Relaxed structures: R-3m PtCoO2(01-12) on Cmcm TiSi2(001)

4 cells of PtCoO2(01-12) on 3 of TiSi2(001), with [2-201] along [1-10]; the film is strained by +4.5% and −1.5% in the plane and −1.0% along its normal. The learned potential PET-MAD placed the film on the substrate, for up to three pairs of terminations. DFT then relaxed up to 6 Å on each side of the interface, with the rest of the substrate held and the rest of the film rigid, and the same atoms of each slab alone.

The interface (20 Co, 40 O, 20 Pt, 42 Si and 21 Ti atoms), relaxed in r2SCAN+rVV10:
143
Lattice="-1.7612 6.7505 0 -10.5672 0 0 0 0 35.84" pbc="T T F"
Si -8.806 0.593 6.621
Si -5.283 0.593 6.621
Si -1.761 0.593 6.621
Si -10.568 3.375 6.772
Si -7.045 3.375 6.772
Si -3.523 3.375 6.772
Ti -8.804 5.375 6.821
Ti -5.282 5.375 6.821
Ti -1.759 5.375 6.821
Ti -10.566 1.374 8.505
Ti -7.044 1.374 8.505
Ti -3.521 1.374 8.505
Si -8.802 3.388 8.479
Si -5.28 3.388 8.479
Si -1.758 3.388 8.479
Si -10.566 5.963 8.538
Si -7.044 5.963 8.538
Si -3.522 5.963 8.538
Si -8.807 0.813 10.291
Si -5.284 0.813 10.291
Si -1.762 0.813 10.291
Si -10.568 3.367 10.295
Si -7.045 3.367 10.295
Si -3.523 3.367 10.295
Ti -8.806 5.349 10.32
Ti -5.283 5.349 10.32
Ti -1.761 5.349 10.32
Ti -10.567 1.392 12.052
Ti -7.045 1.392 12.052
Ti -3.522 1.392 12.052
Si -8.806 3.379 12.052
Si -5.284 3.379 12.052
Si -1.761 3.379 12.052
Si -10.567 5.962 12.052
Si -7.045 5.962 12.052
Si -3.522 5.962 12.052
Si -8.789 0.796 13.823
Si -5.306 0.783 13.829
Si -1.766 0.792 13.806
Si -10.557 3.387 13.835
Si -3.537 3.388 13.832
Ti -8.796 5.367 13.824
Ti -1.769 5.385 13.811
Si -7.044 3.373 13.885
Ti -5.288 5.373 13.873
Ti -3.534 1.379 15.534
Si -10.557 5.943 15.547
Ti -10.56 1.381 15.551
Ti -7.05 1.376 15.63
Si -1.775 3.392 15.585
Si -8.833 3.374 15.7
Si -5.254 3.356 15.694
Si -7.076 6.027 15.675
Si -3.514 6.096 15.681
Si -1.807 1.185 17.346
Ti -5.214 5.354 17.344
Ti -1.73 5.404 17.285
Si -8.845 0.742 17.383
Si -3.482 3.228 17.413
Si -10.62 3.319 17.36
Si -7.036 3.4 17.369
Ti -8.906 5.405 17.38
Si -5.157 0.672 17.59
O -8.852 1.236 19.033
O -6.667 2.916 18.997
O -4.564 4.7 19.124
O -2.253 6.194 19.053
Co -6.93 1.063 19.493
Co -4.79 2.814 19.497
Co -2.671 4.433 19.537
Co -10.975 6.144 19.503
Pt -1.721 1.046 19.639
Pt -10.131 2.816 19.605
Pt -7.911 4.478 19.657
Pt -5.767 6.222 19.728
O -5.184 1.067 20.147
O -3 2.651 20.115
O -11.388 4.365 20.076
O -9.139 6.056 20.06
O -7.357 1.516 21.427
O -11.306 6.564 21.439
O -5.153 3.21 21.475
O -2.942 4.882 21.462
Co -5.515 1.415 21.947
Co -3.303 3.074 21.937
Co -11.668 4.764 21.919
Co -9.466 6.457 21.916
Pt -10.765 1.371 21.957
Pt -8.577 3.054 21.966
Pt -6.375 4.747 21.996
Pt -4.162 6.434 21.981
O -3.656 1.267 22.433
O -1.449 2.948 22.421
O -9.819 4.641 22.419
O -7.622 6.336 22.426
O -7.99 0.076 23.757
O -5.791 1.764 23.779
O -3.585 3.452 23.77
O -1.383 5.137 23.762
Pt -9.223 1.64 24.255
Co -3.939 1.638 24.257
Pt -7.022 3.327 24.255
Co -1.737 3.326 24.257
Co -10.103 5.014 24.257
Pt -4.82 5.015 24.255
Co -7.901 6.701 24.257
Pt -2.619 6.703 24.255
O -2.1 1.527 24.75
O -10.466 3.215 24.75
O -8.264 4.902 24.75
O -6.063 6.59 24.75
O -6.429 0.328 26.08
O -4.228 2.016 26.08
O -2.026 3.703 26.08
O -10.392 5.391 26.08
Pt -9.871 0.21 26.527
Pt -7.67 1.898 26.527
Pt -5.468 3.585 26.527
Pt -3.267 5.273 26.527
Co -4.592 0.216 26.585
Co -2.39 1.903 26.585
Co -10.756 3.591 26.585
Co -8.554 5.279 26.585
O -2.75 0.1 27.039
O -0.548 1.787 27.039
O -8.914 3.475 27.039
O -6.712 5.162 27.039
O -4.855 0.563 28.463
O -2.653 2.251 28.463
O -11.019 3.938 28.463
O -8.818 5.626 28.463
Co -2.946 0.36 28.845
Pt -8.321 0.476 28.806
Co -0.745 2.048 28.845
Pt -6.12 2.164 28.806
Co -9.111 3.736 28.845
Pt -3.918 3.851 28.806
Co -6.909 5.423 28.845
Pt -1.717 5.539 28.806
O -1.15 0.302 29.3
O -9.516 1.989 29.3
O -7.314 3.677 29.3
O -5.113 5.365 29.3

The strained slab of R-3m PtCoO2(01-12) alone (20 Co, 40 O and 20 Pt atoms), relaxed in r2SCAN+rVV10:
80
Lattice="-1.7612 6.7505 0 -10.5672 0 0 0 0 24" pbc="T T F"
O -8.943 1.304 6.936
O -6.741 2.991 6.936
O -4.54 4.679 6.936
O -2.338 6.367 6.936
Pt -1.771 1.133 7.433
Co -7.153 1.254 7.403
Pt -10.136 2.821 7.433
Co -4.952 2.942 7.403
Pt -7.935 4.509 7.433
Co -2.75 4.629 7.403
Pt -5.734 6.196 7.433
Co -11.116 6.317 7.403
O -5.248 1.058 7.806
O -3.046 2.745 7.806
O -11.412 4.433 7.806
O -9.211 6.12 7.806
O -7.358 1.524 9.217
O -5.156 3.212 9.217
O -2.955 4.899 9.217
O -11.32 6.587 9.218
Pt -10.79 1.397 9.711
Co -5.507 1.397 9.662
Pt -8.589 3.085 9.711
Co -3.306 3.084 9.662
Co -11.671 4.772 9.662
Pt -6.387 4.773 9.711
Co -9.47 6.459 9.662
Pt -4.186 6.46 9.711
O -3.659 1.273 10.166
O -1.458 2.961 10.166
O -9.824 4.648 10.166
O -7.622 6.336 10.166
O -7.991 0.078 11.512
O -5.79 1.766 11.512
O -3.588 3.453 11.512
O -1.387 5.141 11.512
Pt -9.227 1.644 11.998
Co -3.942 1.643 12
Pt -7.025 3.332 11.998
Co -1.741 3.33 12
Co -10.107 5.018 12
Pt -4.824 5.019 11.998
Co -7.905 6.706 12
Pt -2.622 6.707 11.998
O -2.104 1.532 12.493
O -10.469 3.219 12.493
O -8.268 4.907 12.493
O -6.066 6.595 12.493
O -6.433 0.333 13.823
O -4.231 2.02 13.823
O -2.03 3.708 13.823
O -10.396 5.396 13.823
Pt -9.875 0.214 14.27
Co -4.595 0.22 14.329
Pt -7.674 1.902 14.27
Co -2.394 1.908 14.329
Co -10.76 3.595 14.329
Pt -5.472 3.59 14.27
Co -8.558 5.283 14.329
Pt -3.271 5.277 14.27
O -2.753 0.104 14.782
O -0.552 1.792 14.782
O -8.918 3.479 14.782
O -6.716 5.167 14.782
O -4.859 0.568 16.206
O -2.657 2.255 16.206
O -11.023 3.943 16.206
O -8.821 5.63 16.206
Pt -8.325 0.48 16.549
Pt -6.123 2.168 16.549
Pt -3.922 3.856 16.549
Pt -1.72 5.543 16.549
Co -2.95 0.365 16.588
Co -0.749 2.052 16.588
Co -9.114 3.74 16.588
Co -6.913 5.428 16.588
O -1.154 0.306 17.043
O -9.519 1.994 17.043
O -7.318 3.682 17.043
O -5.116 5.369 17.043
